Relaxed surfaces of SeNd4O5 (P-3m1)

Miller indices refer to the conventional cell with roughly a = 3.9 Å, c = 13.0 Å. A slab's termination, or an adsorbate's site, needn't be the most stable one. Unless it was free, the lattice is the bulk crystal's, which may come from another functional.

A (01-12) slab (12 Nd, 15 O and 3 Se atoms), relaxed in RPBE:
30
Lattice="3.9748 0 0 0 14.9584 0 0 0 23.7469" pbc="T T F"
O 1.987 4.46 7.971
O 0 11.333 8.104
Se 0 0.027 8.442
Nd 1.987 12.424 8.639
Nd 0 5.469 8.675
Nd 1.987 2.353 8.957
O 1.987 7.577 9.134
Nd 0 9.34 9.336
O 0 3.378 9.773
O 1.987 10.436 9.948
O 0 5.983 10.934
O 1.987 13.133 10.91
Nd 1.987 7.104 11.55
Nd 0 14.213 11.599
Se 1.987 1.584 11.873
O 0 9.063 11.873
Nd 0 3.914 12.148
Nd 1.987 11.023 12.197
O 1.987 4.994 12.837
O 0 12.144 12.813
O 1.987 7.691 13.799
O 0 14.749 13.974
Nd 0 8.787 14.411
O 1.987 10.55 14.612
Nd 1.987 0.816 14.79
Nd 1.987 5.703 15.108
Nd 0 12.658 15.072
Se 0 3.142 15.305
O 0 6.794 15.643
O 1.987 13.667 15.776

A (01-12) slab with C added as an adsorbate (1 C, 24 Nd, 30 O and 6 Se atoms, net moment 2 μB), relaxed in RPBE with the first 36 atoms held:
61
Lattice="7.9495 0 0 0 14.9584 0 0 0 23.7469" pbc="T T F"
O 1.987 4.46 6.721
O 5.962 4.46 6.721
O 0 11.333 6.854
O 3.975 11.333 6.854
Se 0 0.027 7.192
Se 3.975 0.027 7.192
Nd 0 5.469 7.425
Nd 3.975 5.469 7.425
Nd 1.987 12.424 7.389
Nd 5.962 12.424 7.389
Nd 1.987 2.353 7.707
Nd 5.962 2.353 7.707
O 1.987 7.577 7.884
O 5.962 7.577 7.884
Nd 0 9.34 8.086
Nd 3.975 9.34 8.086
O 0 3.378 8.523
O 3.975 3.378 8.523
O 1.987 10.436 8.698
O 5.962 10.436 8.698
O 0 5.983 9.684
O 3.975 5.983 9.684
O 1.987 13.133 9.66
O 5.962 13.133 9.66
Nd 1.987 7.104 10.3
Nd 5.962 7.104 10.3
Nd 0 14.213 10.349
Nd 3.975 14.213 10.349
Se 1.987 1.584 10.623
Se 5.962 1.584 10.623
O 0 9.063 10.623
O 3.975 9.063 10.623
Nd 0 3.914 10.898
Nd 3.975 3.914 10.898
Nd 1.987 11.023 10.947
Nd 5.962 11.023 10.947
O 1.971 4.995 11.611
O 5.979 4.995 11.611
O 0 12.123 11.558
O 3.975 12.12 11.556
O 2.003 7.701 12.54
O 5.946 7.702 12.54
O 0.002 14.714 12.697
O 3.978 14.705 12.757
Nd 0 8.801 13.141
Nd 3.974 8.842 13.148
O 1.972 10.52 13.354
O 5.973 10.522 13.354
Nd 1.95 0.74 13.623
Nd 6.003 0.742 13.623
Nd 0.002 12.614 13.828
Nd 3.978 12.629 13.821
Nd 2.031 5.777 13.871
Nd 5.917 5.778 13.871
Se 3.974 3.184 14.027
Se 0 3.325 14.192
O 0 6.803 14.373
O 3.975 6.884 14.434
O 1.989 13.58 14.522
O 5.966 13.582 14.525
C 0.003 1.693 15.174

A (01-12) slab with C added as an adsorbate (1 C, 24 Nd, 30 O and 6 Se atoms), relaxed in RPBE with the first 36 atoms held:
61
Lattice="7.9495 0 0 0 14.9584 0 0 0 23.7469" pbc="T T F"
O 1.987 4.46 6.721
O 5.962 4.46 6.721
O 0 11.333 6.854
O 3.975 11.333 6.854
Se 0 0.027 7.192
Se 3.975 0.027 7.192
Nd 0 5.469 7.425
Nd 3.975 5.469 7.425
Nd 1.987 12.424 7.389
Nd 5.962 12.424 7.389
Nd 1.987 2.353 7.707
Nd 5.962 2.353 7.707
O 1.987 7.577 7.884
O 5.962 7.577 7.884
Nd 0 9.34 8.086
Nd 3.975 9.34 8.086
O 0 3.378 8.523
O 3.975 3.378 8.523
O 1.987 10.436 8.698
O 5.962 10.436 8.698
O 0 5.983 9.684
O 3.975 5.983 9.684
O 1.987 13.133 9.66
O 5.962 13.133 9.66
Nd 1.987 7.104 10.3
Nd 5.962 7.104 10.3
Nd 0 14.213 10.349
Nd 3.975 14.213 10.349
Se 1.987 1.584 10.623
Se 5.962 1.584 10.623
O 0 9.063 10.623
O 3.975 9.063 10.623
Nd 0 3.914 10.898
Nd 3.975 3.914 10.898
Nd 1.987 11.023 10.947
Nd 5.962 11.023 10.947
O 1.988 4.987 11.615
O 5.961 4.997 11.617
O 0.005 12.129 11.56
O 3.97 12.128 11.559
O 1.988 7.709 12.538
O 5.962 7.721 12.549
O 4.021 14.699 12.745
O 7.909 14.7 12.745
Nd 0.03 8.804 13.152
Nd 3.945 8.803 13.153
O 1.985 10.529 13.368
O 5.96 10.593 13.369
Nd 5.966 0.706 13.549
Nd 1.991 0.764 13.61
Nd 3.985 12.606 13.833
Nd 7.946 12.606 13.833
Nd 1.988 5.693 13.945
Nd 5.963 5.804 13.859
Se 0.079 3.158 13.959
Se 3.895 3.158 13.951
O 3.977 6.833 14.416
O 7.949 6.834 14.415
O 1.99 13.58 14.536
O 5.966 13.628 14.577
C 2 3.028 15.018

A (01-12) slab with C added as an adsorbate (1 C, 24 Nd, 30 O and 6 Se atoms, net moment 2 μB), relaxed in RPBE with the first 36 atoms held:
61
Lattice="7.9495 0 0 0 14.9584 0 0 0 23.7469" pbc="T T F"
O 1.987 4.46 6.721
O 5.962 4.46 6.721
O 0 11.333 6.854
O 3.975 11.333 6.854
Se 0 0.027 7.192
Se 3.975 0.027 7.192
Nd 0 5.469 7.425
Nd 3.975 5.469 7.425
Nd 1.987 12.424 7.389
Nd 5.962 12.424 7.389
Nd 1.987 2.353 7.707
Nd 5.962 2.353 7.707
O 1.987 7.577 7.884
O 5.962 7.577 7.884
Nd 0 9.34 8.086
Nd 3.975 9.34 8.086
O 0 3.378 8.523
O 3.975 3.378 8.523
O 1.987 10.436 8.698
O 5.962 10.436 8.698
O 0 5.983 9.684
O 3.975 5.983 9.684
O 1.987 13.133 9.66
O 5.962 13.133 9.66
Nd 1.987 7.104 10.3
Nd 5.962 7.104 10.3
Nd 0 14.213 10.349
Nd 3.975 14.213 10.349
Se 1.987 1.584 10.623
Se 5.962 1.584 10.623
O 0 9.063 10.623
O 3.975 9.063 10.623
Nd 0 3.914 10.898
Nd 3.975 3.914 10.898
Nd 1.987 11.023 10.947
Nd 5.962 11.023 10.947
O 1.987 4.962 11.576
O 5.963 5.006 11.59
O 3.997 12.119 11.635
O 7.925 12.143 11.582
O 1.992 7.596 12.554
O 5.944 7.736 12.574
O 0.022 14.782 12.705
O 3.98 14.796 12.707
Nd 0.079 8.73 13.187
Nd 3.886 8.721 13.218
O 1.885 10.437 13.295
Nd 2 0.862 13.531
Nd 5.976 0.864 13.525
C 6.08 10.661 13.791
Nd 1.982 5.618 13.875
Nd 5.96 5.709 13.862
Nd 0.024 12.726 13.854
Nd 3.988 12.753 13.912
Se 3.987 3.15 14.061
Se 7.948 3.15 14.058
O 0.017 6.739 14.406
O 3.95 6.733 14.409
O 5.067 10.503 14.603
O 2.005 13.736 14.569
O 5.984 13.77 14.555

A (01-12) slab (24 Nd, 30 O and 6 Se atoms), relaxed in RPBE with the first 36 atoms held:
60
Lattice="7.9495 0 0 0 14.9584 0 0 0 23.7469" pbc="T T F"
O 1.987 4.46 6.721
O 5.962 4.46 6.721
O 0 11.333 6.854
O 3.975 11.333 6.854
Se 0 0.027 7.192
Se 3.975 0.027 7.192
Nd 0 5.469 7.425
Nd 3.975 5.469 7.425
Nd 1.987 12.424 7.389
Nd 5.962 12.424 7.389
Nd 1.987 2.353 7.707
Nd 5.962 2.353 7.707
O 1.987 7.577 7.884
O 5.962 7.577 7.884
Nd 0 9.34 8.086
Nd 3.975 9.34 8.086
O 0 3.378 8.523
O 3.975 3.378 8.523
O 1.987 10.436 8.698
O 5.962 10.436 8.698
O 0 5.983 9.684
O 3.975 5.983 9.684
O 1.987 13.133 9.66
O 5.962 13.133 9.66
Nd 1.987 7.104 10.3
Nd 5.962 7.104 10.3
Nd 0 14.213 10.349
Nd 3.975 14.213 10.349
Se 1.987 1.584 10.623
Se 5.962 1.584 10.623
O 0 9.063 10.623
O 3.975 9.063 10.623
Nd 0 3.914 10.898
Nd 3.975 3.914 10.898
Nd 1.987 11.023 10.947
Nd 5.962 11.023 10.947
O 1.992 4.995 11.588
O 5.967 4.995 11.588
O 3.954 12.149 11.556
O 7.929 12.149 11.556
O 1.998 7.692 12.554
O 5.973 7.693 12.555
O 0.094 14.751 12.719
O 4.069 14.751 12.719
Nd 0.056 8.763 13.166
Nd 4.03 8.764 13.166
O 1.706 10.58 13.378
O 5.68 10.581 13.378
Nd 2.077 0.811 13.536
Nd 6.052 0.811 13.536
Nd 0.15 12.655 13.828
Nd 4.125 12.655 13.828
Nd 2.011 5.683 13.863
Nd 5.986 5.683 13.863
Se 0.05 3.138 14.055
Se 4.024 3.138 14.055
O 0.028 6.771 14.4
O 4.003 6.771 14.4
O 2.097 13.67 14.531
O 6.072 13.67 14.531
